Relaxed structures: Fm-3m NdS(100) on Pnma TiSi(110)

9 cells of NdS(100) on 4 of TiSi(110), with [01-2] along [1-12]; the film is strained by +3.5% and −3.0% in the plane and +0.1% along its normal. The learned potential PET-MAD placed the film on the substrate, for up to three pairs of terminations. DFT then relaxed up to 6 Å on each side of the interface, with the rest of the substrate held and the rest of the film rigid, and the same atoms of each slab alone.

The interface (45 Nd, 45 S, 64 Si and 64 Ti atoms), relaxed in r2SCAN+rVV10:
218
Lattice="9.9762 7.4433 0 -9.9762 7.4433 0 0 0 40.32" pbc="T T F"
Si -5.536 4.837 7.123
Si -0.548 4.837 7.123
Si 4.44 4.837 7.123
Ti -3.042 5.649 7.052
Ti 1.946 5.649 7.052
Ti 6.934 5.649 7.052
Si -0.548 12.28 7.123
Ti 1.946 13.092 7.052
Si -8.194 8.117 7.348
Si -3.206 8.117 7.348
Si 1.782 8.117 7.348
Si 6.77 8.117 7.348
Ti -5.611 7.326 8.002
Ti -0.623 7.326 8.002
Ti 4.365 7.326 8.002
Ti 9.354 7.326 8.002
Ti 0.637 2.788 8.428
Ti -4.351 10.232 8.428
Ti 0.637 10.232 8.428
Ti 5.625 10.232 8.428
Si -1.806 2.088 8.598
Si -6.794 9.532 8.598
Si -1.806 9.532 8.598
Si 3.182 9.532 8.598
Si -4.306 5.229 9.111
Si 0.682 5.229 9.111
Si 5.67 5.229 9.111
Si 0.682 12.672 9.111
Ti -1.872 4.489 9.485
Ti 3.116 4.489 9.485
Ti -1.872 11.932 9.485
Ti 3.116 11.932 9.485
Ti -8.126 7.371 9.93
Ti -3.138 7.371 9.93
Ti 1.85 7.371 9.93
Ti 6.838 7.371 9.93
Si -5.734 6.614 10.393
Si -0.746 6.614 10.393
Si 4.242 6.614 10.393
Si -0.746 14.057 10.393
Si 1.803 2.362 10.627
Si -3.185 9.805 10.627
Si 1.803 9.805 10.627
Si 6.792 9.805 10.627
Ti -0.634 1.622 11.031
Ti -5.622 9.065 11.031
Ti -0.634 9.065 11.031
Ti 4.354 9.065 11.031
Ti -4.353 4.475 11.538
Ti 0.635 4.475 11.538
Ti 5.624 4.475 11.538
Ti 0.635 11.918 11.538
Si -1.774 3.738 11.934
Si 3.214 3.738 11.934
Si -1.774 11.181 11.934
Si 3.214 11.181 11.934
Si -9.254 6.939 12.204
Si -4.266 6.939 12.204
Si 0.722 6.939 12.204
Si 5.71 6.939 12.204
Ti -6.843 6.191 12.622
Ti -1.855 6.191 12.622
Ti 3.133 6.191 12.622
Ti 8.121 6.191 12.622
Ti 1.855 1.627 13.092
Ti -3.133 9.07 13.092
Ti 1.855 9.07 13.092
Ti 6.843 9.07 13.092
Si -0.718 0.873 13.508
Si -5.706 8.312 13.508
Si -0.72 8.309 13.512
Si 4.267 8.318 13.493
Si -3.21 4.099 13.814
Si 1.766 4.086 13.814
Si -3.22 11.536 13.785
Si 1.779 11.551 13.789
Ti -0.651 3.345 14.218
Ti 4.346 3.341 14.202
Ti -0.633 10.788 14.19
Ti 4.35 10.799 14.188
Ti -4.349 6.215 14.718
Ti 0.63 6.208 14.711
Ti 5.615 6.207 14.687
Ti 0.638 13.66 14.701
Si -6.778 5.482 15.11
Si -1.792 5.481 15.127
Si 3.179 5.471 15.1
Si -1.806 12.917 15.077
Si 0.741 8.675 15.346
Si 5.725 8.698 15.312
Si 0.724 1.26 15.36
Si -4.257 8.674 15.36
Ti -6.84 7.942 15.799
Ti -1.843 7.931 15.837
Ti 3.147 7.921 15.785
Ti 8.12 7.924 15.794
Ti -3.089 10.788 16.215
Ti 1.906 10.799 16.218
Ti -3.116 3.385 16.301
Ti 1.869 3.385 16.314
Si -5.678 10.063 16.649
Si -0.669 10.052 16.626
Si 4.302 10.057 16.626
Si -0.71 2.618 16.699
Si 6.789 5.717 17.088
Si 1.818 5.837 17.117
Si -3.156 5.852 17.137
Si 1.826 13.208 17.117
Ti -0.6 12.499 17.236
Ti -5.563 5.077 17.306
Ti -0.607 5.12 17.334
Ti 4.352 5.09 17.285
Ti 5.689 7.947 17.672
Ti 0.679 0.545 17.78
Ti -4.313 8.039 17.828
Ti 0.708 8.042 17.793
Si 8.266 7.091 18.271
Si -6.712 7.208 18.309
Si 3.327 7.251 18.328
Si -1.712 7.331 18.433
Si -4.313 10.57 18.502
Si 0.701 10.585 18.485
Si 0.584 3.04 18.621
Si 5.566 10.35 18.571
Ti -2.003 1.999 18.842
Ti -6.879 9.664 18.839
Ti 3.043 9.723 18.792
Ti -1.812 9.948 18.849
Nd -3.049 4.938 20.1
Nd 2.231 5.253 20.25
Nd 7.854 6.139 21.007
Nd -6.517 6.917 21.217
Nd 4.739 8.584 21.22
S 3.991 11.467 21.245
Nd 0.233 2.016 21.335
S 2.95 2.406 21.302
Nd -0.924 7.771 21.295
S 1.888 8.252 21.254
S 7.474 9.151 21.286
Nd -4.338 10.27 21.331
S -1.609 10.633 21.262
Nd 1.115 11.144 21.301
S -0.413 4.947 21.423
S 5.018 5.699 21.367
S -3.773 7.374 21.415
S 0.661 13.981 21.36
Nd 2.909 2.398 24.142
S 2.351 5.309 24.134
S 7.89 6.129 24.069
Nd 1.818 8.213 24.143
S 4.584 8.628 24.139
Nd 7.358 9.026 24.114
Nd -1.526 10.684 24.119
Nd 4.019 11.504 24.119
S 0.14 2.015 24.2
S -3.187 4.479 24.15
Nd -0.424 4.937 24.192
Nd 5.107 5.752 24.182
S -6.516 6.944 24.15
Nd -3.74 7.369 24.206
S -0.967 7.813 24.177
S -4.299 10.278 24.206
S 1.255 11.095 24.181
Nd 0.685 14.001 24.199
Nd 0.135 2.01 27.036
S 2.906 2.423 27.036
Nd -3.19 4.491 27.036
S -0.419 4.904 27.036
Nd 2.352 5.318 27.036
S 5.123 5.731 27.036
Nd 7.894 6.145 27.036
Nd -6.515 6.972 27.036
S -3.744 7.385 27.036
Nd -0.973 7.799 27.036
S 1.798 8.212 27.036
Nd 4.569 8.626 27.036
S 7.34 9.039 27.036
Nd -4.299 10.28 27.036
S -1.528 10.694 27.036
Nd 1.244 11.107 27.036
S 4.015 11.521 27.036
S 0.69 14.002 27.036
S 0.135 2.015 29.971
Nd 2.907 2.429 29.991
S -3.19 4.496 29.971
Nd -0.419 4.91 29.991
S 2.352 5.323 29.971
Nd 5.124 5.737 29.991
S 7.894 6.15 29.971
S -6.516 6.977 29.971
Nd -3.744 7.391 29.991
S -0.974 7.804 29.971
Nd 1.799 8.218 29.991
S 4.569 8.631 29.971
Nd 7.341 9.045 29.991
S -4.299 10.285 29.971
Nd -1.527 10.699 29.991
S 1.244 11.112 29.971
Nd 4.015 11.526 29.991
Nd 0.69 14.007 29.991
Nd 0.134 2.016 32.803
Nd -3.192 4.497 32.803
Nd 2.351 5.324 32.803
Nd 7.893 6.151 32.803
Nd -6.517 6.978 32.803
Nd -0.975 7.805 32.803
Nd 4.568 8.632 32.803
Nd -4.3 10.286 32.803
Nd 1.242 11.113 32.803
S 2.906 2.43 33.069
S -0.42 4.911 33.069
S 5.123 5.738 33.069
S -3.745 7.392 33.069
S 1.797 8.219 33.069
S 7.34 9.046 33.069
S -1.528 10.7 33.069
S 4.014 11.527 33.069
S 0.689 14.008 33.069

The strained slab of Fm-3m NdS(100) alone (45 Nd and 45 S atoms), relaxed in r2SCAN+rVV10:
90
Lattice="9.9762 7.4433 0 -9.9762 7.4433 0 0 0 25.6" pbc="T T F"
S 2.902 2.364 6.91
S -0.424 4.845 6.91
S 5.119 5.672 6.91
S -3.749 7.326 6.91
S 1.793 8.153 6.91
S 7.336 8.98 6.91
S -1.532 10.634 6.91
S 4.01 11.461 6.91
S 0.685 13.942 6.91
Nd 0.131 1.951 7.263
Nd -3.195 4.432 7.263
Nd 2.348 5.258 7.263
Nd 7.89 6.085 7.263
Nd -6.52 6.912 7.263
Nd -0.978 7.739 7.263
Nd 4.565 8.566 7.263
Nd -4.303 10.221 7.263
Nd 1.239 11.048 7.263
Nd 2.903 2.363 9.88
Nd -0.423 4.844 9.88
Nd 5.12 5.671 9.88
Nd -3.748 7.324 9.88
Nd 1.794 8.151 9.88
Nd 7.337 8.979 9.88
Nd -1.531 10.633 9.88
Nd 4.011 11.46 9.88
Nd 0.686 13.94 9.88
S 0.132 1.949 10.001
S -3.194 4.43 10.001
S 2.349 5.257 10.001
S 7.891 6.084 10.001
S -6.519 6.911 10.001
S -0.977 7.739 10.001
S 4.566 8.565 10.001
S -4.302 10.219 10.001
S 1.24 11.046 10.001
Nd 0.133 1.946 12.802
S 2.904 2.359 12.802
Nd -3.193 4.427 12.802
S -0.422 4.84 12.802
Nd 2.35 5.254 12.802
S 5.121 5.667 12.802
Nd 7.892 6.081 12.802
Nd -6.518 6.908 12.802
S -3.747 7.321 12.802
Nd -0.976 7.735 12.802
S 1.795 8.148 12.802
Nd 4.567 8.562 12.802
S 7.338 8.975 12.802
Nd -4.301 10.216 12.802
S -1.53 10.63 12.802
Nd 1.241 11.043 12.802
S 4.012 11.457 12.802
S 0.687 13.938 12.802
S 0.132 1.951 15.737
S -3.193 4.432 15.737
S 2.349 5.259 15.737
S 7.892 6.086 15.737
S -6.518 6.913 15.737
S -0.976 7.74 15.737
S 4.566 8.567 15.737
S -4.301 10.221 15.737
S 1.241 11.048 15.737
Nd 2.904 2.365 15.757
Nd -0.421 4.846 15.757
Nd 5.121 5.673 15.757
Nd -3.746 7.327 15.757
Nd 1.796 8.154 15.757
Nd 7.338 8.981 15.757
Nd -1.529 10.635 15.757
Nd 4.013 11.462 15.757
Nd 0.687 13.943 15.757
Nd 0.131 1.952 18.569
Nd -3.194 4.433 18.569
Nd 2.348 5.26 18.569
Nd 7.891 6.087 18.569
Nd -6.519 6.914 18.569
Nd -0.977 7.741 18.569
Nd 4.565 8.568 18.569
Nd -4.302 10.222 18.569
Nd 1.24 11.049 18.569
S 2.903 2.366 18.834
S -0.422 4.847 18.834
S 5.12 5.674 18.834
S -3.748 7.328 18.834
S 1.795 8.155 18.834
S 7.337 8.982 18.834
S -1.531 10.636 18.834
S 4.012 11.463 18.834
S 0.686 13.944 18.834

The interface (45 Nd, 45 S, 64 Si and 64 Ti atoms), relaxed in r2SCAN+rVV10:
218
Lattice="9.9762 7.4433 0 -9.9762 7.4433 0 0 0 40.32" pbc="T T F"
Si -8.141 8.054 6.871
Si -3.152 8.054 6.871
Si 1.836 8.054 6.871
Si 6.824 8.054 6.871
Ti -5.627 7.457 7.489
Ti -0.639 7.457 7.489
Ti 4.349 7.457 7.489
Ti 9.337 7.457 7.489
Ti 0.602 2.746 7.989
Ti -4.386 10.189 7.989
Ti 0.602 10.189 7.989
Ti 5.59 10.189 7.989
Si -1.855 2.145 8.072
Si -6.843 9.588 8.072
Si -1.855 9.588 8.072
Si 3.133 9.588 8.072
Si -4.355 5.261 8.342
Si 0.633 5.261 8.342
Si 5.621 5.261 8.342
Si 0.633 12.705 8.342
Ti -1.896 4.509 9.001
Ti 3.092 4.509 9.001
Ti -1.896 11.952 9.001
Ti 3.092 11.952 9.001
Ti -8.123 7.362 9.4
Ti -3.135 7.362 9.4
Ti 1.853 7.362 9.4
Ti 6.841 7.362 9.4
Si -5.708 6.593 9.819
Si -0.72 6.593 9.819
Si 4.268 6.593 9.819
Si -0.72 14.037 9.819
Si -3.172 2.371 10.123
Si 1.816 2.371 10.123
Si -3.172 9.814 10.123
Si 1.816 9.814 10.123
Ti -0.628 1.622 10.497
Ti -5.616 9.065 10.497
Ti -0.628 9.065 10.497
Ti 4.36 9.065 10.497
Ti -4.343 4.509 10.939
Ti 0.646 4.509 10.939
Ti 5.634 4.509 10.939
Ti 0.645 11.952 10.939
Si -1.756 3.751 11.405
Si 3.232 3.751 11.405
Si -1.756 11.195 11.405
Si 3.232 11.195 11.405
Si -9.251 6.955 11.671
Si -4.263 6.955 11.671
Si 0.725 6.955 11.671
Si 5.713 6.955 11.671
Ti -6.847 6.202 12.092
Ti -1.859 6.202 12.092
Ti 3.129 6.202 12.092
Ti 8.117 6.202 12.092
Ti 1.855 1.627 12.543
Ti -3.133 9.07 12.543
Ti 1.855 9.07 12.543
Ti 6.843 9.07 12.543
Si -0.722 0.879 12.961
Si -5.71 8.322 12.961
Si -0.722 8.322 12.961
Si 4.266 8.322 12.961
Si -3.216 4.101 13.24
Si 1.772 4.101 13.24
Si -3.216 11.544 13.24
Si 1.772 11.544 13.24
Ti -0.639 3.353 13.657
Ti 4.349 3.353 13.657
Ti -0.639 10.796 13.657
Ti 4.349 10.796 13.657
Ti -4.362 6.231 14.116
Ti 0.636 6.231 14.119
Ti 5.633 6.232 14.137
Ti 0.647 13.679 14.154
Si -1.78 5.485 14.512
Si 3.202 5.49 14.498
Si -6.767 5.473 14.571
Si -1.763 12.924 14.557
Si 0.725 1.263 14.836
Si -4.254 8.704 14.818
Si 0.754 8.708 14.799
Si 5.731 8.709 14.806
Ti -6.829 7.943 15.292
Ti 3.17 7.939 15.3
Ti 8.145 7.945 15.316
Ti -1.825 7.951 15.262
Ti -3.119 3.399 15.736
Ti -3.112 10.836 15.747
Ti 1.861 3.388 15.753
Ti 1.874 10.841 15.768
Si -5.682 10.065 16.139
Si -0.652 10.097 16.094
Si 4.309 10.09 16.104
Si -0.704 2.627 16.171
Si -3.19 5.9 16.345
Si 1.83 5.875 16.382
Si 6.825 5.885 16.446
Si 1.806 13.332 16.456
Ti 4.416 5.111 16.625
Ti -0.602 5.12 16.706
Ti -5.608 5.125 16.843
Ti -0.608 12.562 16.808
Ti 0.668 7.964 17.19
Ti 5.61 7.965 17.211
Ti 0.626 0.533 17.285
Ti -4.326 7.988 17.251
Si -1.793 7.186 17.832
Si -6.801 7.267 17.897
Si 3.232 7.095 17.956
Si 8.159 7.197 17.975
Ti -1.914 9.683 18.147
Si 5.696 10.34 18.096
Si 0.679 2.901 18.155
Ti 3.096 9.645 18.233
Si 0.682 10.303 18.217
Si -4.315 10.388 18.155
Ti 3.142 2.367 18.383
Ti -1.853 2.293 18.479
Ti -3.185 5.112 18.657
Ti 1.774 5.057 18.779
Ti 6.753 5.14 18.897
Ti 1.767 12.606 18.872
Si 4.229 4.73 18.997
Si -0.778 4.617 19.102
Si 4.146 11.716 19.239
Si -0.828 11.754 19.239
Nd -0.043 7.626 20.431
Nd -5.513 6.851 20.599
Nd 5.457 8.667 20.594
Nd 1.045 2.068 21.03
Nd -3.271 10.208 21.223
Nd -1.011 13.752 21.239
S -1.767 1.611 21.287
S -8.2 6.431 21.32
S 0.754 4.961 21.44
S 6.253 5.816 21.413
S -6.096 9.666 21.369
S -2.776 7.285 21.47
S 2.776 8.096 21.474
Nd 2.237 10.909 21.489
Nd -2.145 4.415 21.646
Nd 3.491 5.246 21.645
S -4.916 3.925 21.711
S -0.464 10.211 21.721
S 1.142 1.922 24.198
Nd -8.264 6.48 24.248
S -1.051 13.547 24.24
Nd -1.633 1.58 24.29
Nd 0.619 4.808 24.315
Nd 6.168 5.665 24.288
S -5.506 6.912 24.276
Nd -2.737 7.33 24.302
S 0.045 7.702 24.349
Nd 2.807 8.152 24.327
S 5.584 8.556 24.285
Nd -6.077 9.794 24.281
S -3.304 10.211 24.265
Nd -4.947 4.027 24.425
S -2.175 4.462 24.433
S 3.386 5.254 24.437
Nd -0.545 10.644 24.396
S 2.243 11.043 24.366
S -1.621 1.53 27.204
Nd 1.15 1.943 27.204
S -4.947 4.011 27.204
Nd -2.175 4.424 27.204
S 0.596 4.838 27.204
Nd 3.367 5.251 27.204
S 6.138 5.665 27.204
S -8.272 6.492 27.204
Nd -5.501 6.905 27.204
S -2.73 7.319 27.204
Nd 0.042 7.732 27.204
S 2.813 8.146 27.204
Nd 5.584 8.559 27.204
S -6.055 9.8 27.204
Nd -3.284 10.213 27.204
S -0.513 10.627 27.204
Nd 2.259 11.04 27.204
Nd -1.067 13.522 27.204
S 1.15 1.948 30.139
S -2.176 4.429 30.139
S 3.367 5.256 30.139
S -5.501 6.91 30.139
S 0.041 7.737 30.139
S 5.584 8.564 30.139
S -3.284 10.218 30.139
S 2.258 11.046 30.139
S -1.067 13.527 30.139
Nd -1.621 1.535 30.159
Nd -4.946 4.016 30.159
Nd 0.596 4.843 30.159
Nd 6.139 5.67 30.159
Nd -8.271 6.497 30.159
Nd -2.729 7.324 30.159
Nd 2.813 8.152 30.159
Nd -6.054 9.806 30.159
Nd -0.512 10.633 30.159
Nd 1.149 1.95 32.971
Nd -2.177 4.431 32.971
Nd 3.366 5.258 32.971
Nd -5.502 6.912 32.971
Nd 0.04 7.739 32.971
Nd 5.583 8.566 32.971
Nd -3.285 10.22 32.971
Nd 2.257 11.047 32.971
Nd -1.068 13.528 32.971
S -1.622 1.536 33.236
S -4.947 4.017 33.236
S 0.595 4.844 33.236
S 6.138 5.671 33.236
S -8.273 6.498 33.236
S -2.73 7.325 33.236
S 2.812 8.152 33.236
S -6.056 9.806 33.236
S -0.513 10.633 33.236
